Relaxed surfaces of VSiRu2 (Fm-3m)

Miller indices refer to the conventional cell with roughly a = 5.9 Å. A slab's termination, or an adsorbate's site, needn't be the most stable one. Unless it was free, the lattice is the bulk crystal's, which may come from another functional.

A (110) slab (12 Ru, 6 Si and 6 V atoms, net moment 0.7 μB), relaxed in r2SCAN:
24
Lattice="4.166 0 0 0 5.9072 0 0 0 24.975" pbc="T T F"
Si 2.083 0 7.203
V 2.083 2.954 7.242
Ru 0 1.451 7.403
Ru 0 4.456 7.403
V 0 0 9.264
Si 0 2.954 9.324
Ru 2.083 1.479 9.413
Ru 2.083 4.428 9.413
V 2.083 2.954 11.443
Si 2.083 0 11.454
Ru 0 1.483 11.46
Ru 0 4.424 11.46
V 0 0 13.532
Ru 2.083 1.471 13.514
Si 0 2.954 13.521
Ru 2.083 4.436 13.514
Ru 0 1.475 15.561
Ru 0 4.432 15.561
Si 2.083 0 15.651
V 2.083 2.954 15.711
Ru 2.083 1.502 17.572
Ru 2.083 4.405 17.572
V 0 0 17.734
Si 0 2.954 17.773

A (110) slab with H added as an adsorbate (1 H, 24 Ru, 12 Si and 12 V atoms, net moment 1.2 μB), relaxed in r2SCAN with the first 24 atoms held:
49
Lattice="4.166 5.9072 0 -4.166 5.9072 0 0 0 24.975" pbc="T T F"
V -2.083 2.954 5.992
V 2.083 2.954 5.992
Si -2.083 5.907 5.953
Si 2.083 5.907 5.953
Ru 0 1.451 6.153
Ru 0 4.456 6.153
Ru 0 7.359 6.153
Ru 0 10.363 6.153
V 0 0 8.014
V 0 5.907 8.014
Si 0 2.954 8.074
Si 0 8.861 8.074
Ru -2.083 4.428 8.163
Ru 2.083 4.428 8.163
Ru -2.083 7.386 8.163
Ru 2.083 7.386 8.163
Ru 0 1.483 10.21
V -2.083 2.954 10.193
V 2.083 2.954 10.193
Ru 0 4.424 10.21
Si -2.083 5.907 10.204
Si 2.083 5.907 10.204
Ru 0 7.39 10.21
Ru 0 10.332 10.21
Si 0 2.953 12.271
Ru -2.085 4.433 12.267
Ru 2.084 4.436 12.268
V -4.164 5.907 12.277
V -0.002 5.907 12.274
Ru -2.085 7.382 12.267
Ru 2.084 7.379 12.268
Si 0 8.861 12.271
Ru 0.004 1.471 14.323
Ru -0.007 4.429 14.316
Ru -0.007 7.385 14.316
Ru 0.004 10.343 14.323
V 2.08 2.956 14.448
Si -2.078 5.907 14.388
Si 2.075 5.907 14.386
V 2.08 8.859 14.448
Ru -2.071 4.426 16.334
Ru 2.097 4.414 16.315
Ru -2.071 7.388 16.334
Ru 2.097 7.4 16.315
Si -0.002 2.96 16.507
V 0.023 5.907 16.507
V 4.137 5.907 16.495
Si -0.002 8.854 16.507
H -2.614 5.907 17.463

A (110) slab with H added as an adsorbate (1 H, 24 Ru, 12 Si and 12 V atoms, net moment 2 μB), relaxed in r2SCAN with the first 24 atoms held:
49
Lattice="4.166 5.9072 0 -4.166 5.9072 0 0 0 24.975" pbc="T T F"
V -2.083 2.954 5.992
V 2.083 2.954 5.992
Si -2.083 5.907 5.953
Si 2.083 5.907 5.953
Ru 0 1.451 6.153
Ru 0 4.456 6.153
Ru 0 7.359 6.153
Ru 0 10.363 6.153
V 0 0 8.014
V 0 5.907 8.014
Si 0 2.954 8.074
Si 0 8.861 8.074
Ru -2.083 4.428 8.163
Ru 2.083 4.428 8.163
Ru -2.083 7.386 8.163
Ru 2.083 7.386 8.163
Ru 0 1.483 10.21
V -2.083 2.954 10.193
V 2.083 2.954 10.193
Ru 0 4.424 10.21
Si -2.083 5.907 10.204
Si 2.083 5.907 10.204
Ru 0 7.39 10.21
Ru 0 10.332 10.21
Si 0 2.954 12.28
Ru -2.083 4.438 12.256
Ru 2.083 4.443 12.257
V -4.163 5.907 12.296
V -0.003 5.907 12.296
Ru -2.083 7.376 12.256
Ru 2.083 7.371 12.257
Si 0 8.861 12.28
Ru 0.007 1.481 14.298
Ru -0.007 4.426 14.298
Ru -0.007 7.388 14.298
Ru 0.007 10.334 14.298
V 2.083 2.975 14.448
Si -2.083 5.907 14.416
Si 2.083 5.908 14.417
V 2.083 8.84 14.448
Ru -2.083 4.386 16.341
Ru 2.083 4.406 16.324
Ru -2.083 7.428 16.341
Ru 2.083 7.409 16.324
Si 0 2.953 16.511
Si 0 8.861 16.511
V -4.154 5.907 16.575
V -0.012 5.907 16.575
H -2.083 5.906 17.453

A (110) slab with CO added as an adsorbate (1 C, 1 O, 24 Ru, 12 Si and 12 V atoms, net moment 2.6 μB), relaxed in r2SCAN with the first 24 atoms held:
50
Lattice="4.166 5.9072 0 -4.166 5.9072 0 0 0 24.975" pbc="T T F"
V -2.083 2.954 5.992
V 2.083 2.954 5.992
Si -2.083 5.907 5.953
Si 2.083 5.907 5.953
Ru 0 1.451 6.153
Ru 0 4.456 6.153
Ru 0 7.359 6.153
Ru 0 10.363 6.153
V 0 0 8.014
V 0 5.907 8.014
Si 0 2.954 8.074
Si 0 8.861 8.074
Ru -2.083 4.428 8.163
Ru 2.083 4.428 8.163
Ru -2.083 7.386 8.163
Ru 2.083 7.386 8.163
Ru 0 1.483 10.21
V -2.083 2.954 10.193
V 2.083 2.954 10.193
Ru 0 4.424 10.21
Si -2.083 5.907 10.204
Si 2.083 5.907 10.204
Ru 0 7.39 10.21
Ru 0 10.332 10.21
Ru -2.083 7.376 12.245
Si -0.001 2.952 12.28
Ru -2.083 4.434 12.254
Ru 2.083 4.436 12.27
V -4.159 5.907 12.288
V -0.007 5.907 12.288
Ru 2.083 7.369 12.275
Si 0.001 8.859 12.28
Ru 0.049 1.492 14.304
Ru -0.015 4.438 14.298
Ru -0.049 7.399 14.304
Ru 0.015 10.345 14.298
V 2.083 2.986 14.436
Si -2.083 5.906 14.424
Si 2.083 5.923 14.408
V 2.083 8.835 14.454
Ru -2.083 4.367 16.325
Ru 2.083 4.392 16.307
Ru 2.083 7.419 16.309
Si 0.001 2.938 16.469
Ru -2.083 7.337 16.476
Si -0.001 8.845 16.469
V 0.011 5.852 16.575
V -0.01 11.759 16.575
C -2.083 6.767 18.288
O -2.083 6.51 19.416

A (110) slab with CO added as an adsorbate (1 C, 1 O, 24 Ru, 12 Si and 12 V atoms, net moment 2.6 μB), relaxed in r2SCAN with the first 24 atoms held:
50
Lattice="4.166 5.9072 0 -4.166 5.9072 0 0 0 24.975" pbc="T T F"
V -2.083 2.954 5.992
V 2.083 2.954 5.992
Si -2.083 5.907 5.953
Si 2.083 5.907 5.953
Ru 0 1.451 6.153
Ru 0 4.456 6.153
Ru 0 7.359 6.153
Ru 0 10.363 6.153
V 0 0 8.014
V 0 5.907 8.014
Si 0 2.954 8.074
Si 0 8.861 8.074
Ru -2.083 4.428 8.163
Ru 2.083 4.428 8.163
Ru -2.083 7.386 8.163
Ru 2.083 7.386 8.163
Ru 0 1.483 10.21
V -2.083 2.954 10.193
V 2.083 2.954 10.193
Ru 0 4.424 10.21
Si -2.083 5.907 10.204
Si 2.083 5.907 10.204
Ru 0 7.39 10.21
Ru 0 10.332 10.21
Si 0.001 2.954 12.282
Ru -2.082 4.436 12.253
Ru 2.084 4.441 12.271
V -4.159 5.907 12.29
V -0.006 5.907 12.29
Ru -2.082 7.379 12.253
Ru 2.084 7.374 12.271
Si 0.001 8.861 12.282
Ru 0.026 1.482 14.306
Ru -0.024 4.425 14.306
Ru -0.024 7.389 14.306
Ru 0.026 10.333 14.306
V 2.084 3.003 14.438
Si -2.082 5.907 14.392
Si 2.084 5.907 14.422
V 2.084 8.812 14.438
Ru 2.085 4.387 16.323
Ru 2.085 7.428 16.323
Ru -2.081 4.463 16.353
Ru -2.081 7.352 16.353
Si 0.001 2.954 16.483
Si 0.001 8.861 16.483
V -4.161 5.907 16.602
V -0.002 5.907 16.602
C -2.082 5.907 17.945
O -2.082 5.907 19.124

A (110) slab with CO added as an adsorbate (1 C, 1 O, 24 Ru, 12 Si and 12 V atoms, net moment 2.1 μB), relaxed in r2SCAN with the first 24 atoms held:
50
Lattice="4.166 5.9072 0 -4.166 5.9072 0 0 0 24.975" pbc="T T F"
V -2.083 2.954 5.992
V 2.083 2.954 5.992
Si -2.083 5.907 5.953
Si 2.083 5.907 5.953
Ru 0 1.451 6.153
Ru 0 4.456 6.153
Ru 0 7.359 6.153
Ru 0 10.363 6.153
V 0 0 8.014
V 0 5.907 8.014
Si 0 2.954 8.074
Si 0 8.861 8.074
Ru -2.083 4.428 8.163
Ru 2.083 4.428 8.163
Ru -2.083 7.386 8.163
Ru 2.083 7.386 8.163
Ru 0 1.483 10.21
V -2.083 2.954 10.193
V 2.083 2.954 10.193
Ru 0 4.424 10.21
Si -2.083 5.907 10.204
Si 2.083 5.907 10.204
Ru 0 7.39 10.21
Ru 0 10.332 10.21
Si 0.001 2.951 12.275
Ru -2.083 4.433 12.274
Ru 2.082 4.432 12.259
V 0.007 5.906 12.283
V 4.159 5.906 12.277
Ru -2.084 7.37 12.278
Ru 2.084 7.377 12.251
Si -0.001 8.859 12.274
Ru -0.051 1.487 14.319
Ru 0.011 4.437 14.305
Ru 0.045 7.406 14.31
Ru -0.015 10.36 14.309
V -2.081 2.978 14.432
Si -2.076 5.926 14.396
Si 2.073 5.907 14.416
V -2.084 8.839 14.448
Ru -2.096 4.393 16.299
Ru 2.087 4.371 16.32
Ru -2.095 7.413 16.307
Si -0.005 2.949 16.477
Ru 2.085 7.329 16.483
Si -0.006 8.841 16.466
V 0.026 11.756 16.517
V -0.015 5.848 16.572
C 2.054 6.817 18.307
O 2.059 6.567 19.435
